Relaxed crystal structures

Mn2As (P4/nmm), relaxed in r2SCAN+rVV10:
{"group": "P4/nmm", "origin": 2, "cell": {"a": 3.797, "c": 6.279}, "sites": [["Mn", "2a", 0.75, 0.25, 0], ["Mn", "2c", 0.25, 0.25, 0.3257], ["As", "2c", 0.25, 0.25, 0.7312]]}

Mn3As2 (Pn-3m), relaxed in r2SCAN+rVV10:
{"group": "Pn-3m", "origin": 2, "cell": {"a": 5.84}, "sites": [["Mn", "6d", 0.25, 0.75, 0.75], ["As", "4b", 0, 0, 0]]}

Mn3As2 (P42/nmc), relaxed in r2SCAN+rVV10:
{"group": "P4_2/nmc", "origin": 2, "cell": {"a": 4.122, "c": 11.96}, "sites": [["Mn", "2a", 0.75, 0.25, 0.75], ["Mn", "4c", 0.75, 0.25, 0], ["As", "4d", 0.25, 0.25, 0.1228]]}

Mn3As2 (Ibam), relaxed in r2SCAN+rVV10:
{"group": "Ibam", "cell": {"a": 5.922, "b": 11.546, "c": 5.953}, "sites": [["Mn", "4a", 0, 0, 0.25], ["Mn", "8g", 0, 0.2588, 0.25], ["As", "8j", 0.2386, 0.1269, 0]]}

Mn3As2 (P-3m1), relaxed in r2SCAN+rVV10:
{"group": "P-3m1", "cell": {"a": 4.074, "c": 6.36}, "sites": [["Mn", "1a", 0, 0, 0], ["Mn", "2d", "1/3", "2/3", 0.6331], ["As", "2d", "1/3", "2/3", 0.2326]]}

KMn4As3 (R-3m), relaxed in r2SCAN+rVV10:
{"group": "R-3m", "cell": {"a": 4.203, "c": 34.147}, "sites": [["K", "3b", 0, 0, 0.5], ["Mn", "6c", 0, 0, 0.3055], ["Mn", "6c", 0, 0, 0.0782], ["As", "3a", 0, 0, 0], ["As", "6c", 0, 0, 0.2342]]}

Mn3As2 (P21/m), relaxed in r2SCAN+rVV10:
{"group": "P2_1/m", "cell": {"a": 8.345, "b": 4.131, "c": 5.924, "beta": 89.35}, "sites": [["Mn", "2e", 0.8549, 0.25, -0.008], ["Mn", "2e", 0.3781, 0.25, 0.5048], ["Mn", "2e", 0.8705, 0.25, 0.4998], ["As", "2e", 0.6236, 0.25, 0.7396], ["As", "2e", 0.1159, 0.25, 0.7521]]}

MnAs2 (I212121), relaxed in r2SCAN+rVV10:
{"group": "I2_12_12_1", "cell": {"a": 4.416, "b": 7.023, "c": 8.366}, "sites": [["Mn", "4a", 0.0959, 0, 0.25], ["As", "4b", 0.25, 0.5192, 0], ["As", "4c", 0, 0.25, 0.6782]]}

MnAs4 (P21/c), relaxed in r2SCAN+rVV10:
{"group": "P2_1/c", "cell": {"a": 5.234, "b": 5.3, "c": 7.73, "beta": 98.58}, "sites": [["Mn", "2a", 0, 0, 0], ["As", "4e", 0.212, 0.2974, 0.2494], ["As", "4e", 0.6197, 0.1394, 0.4122]]}
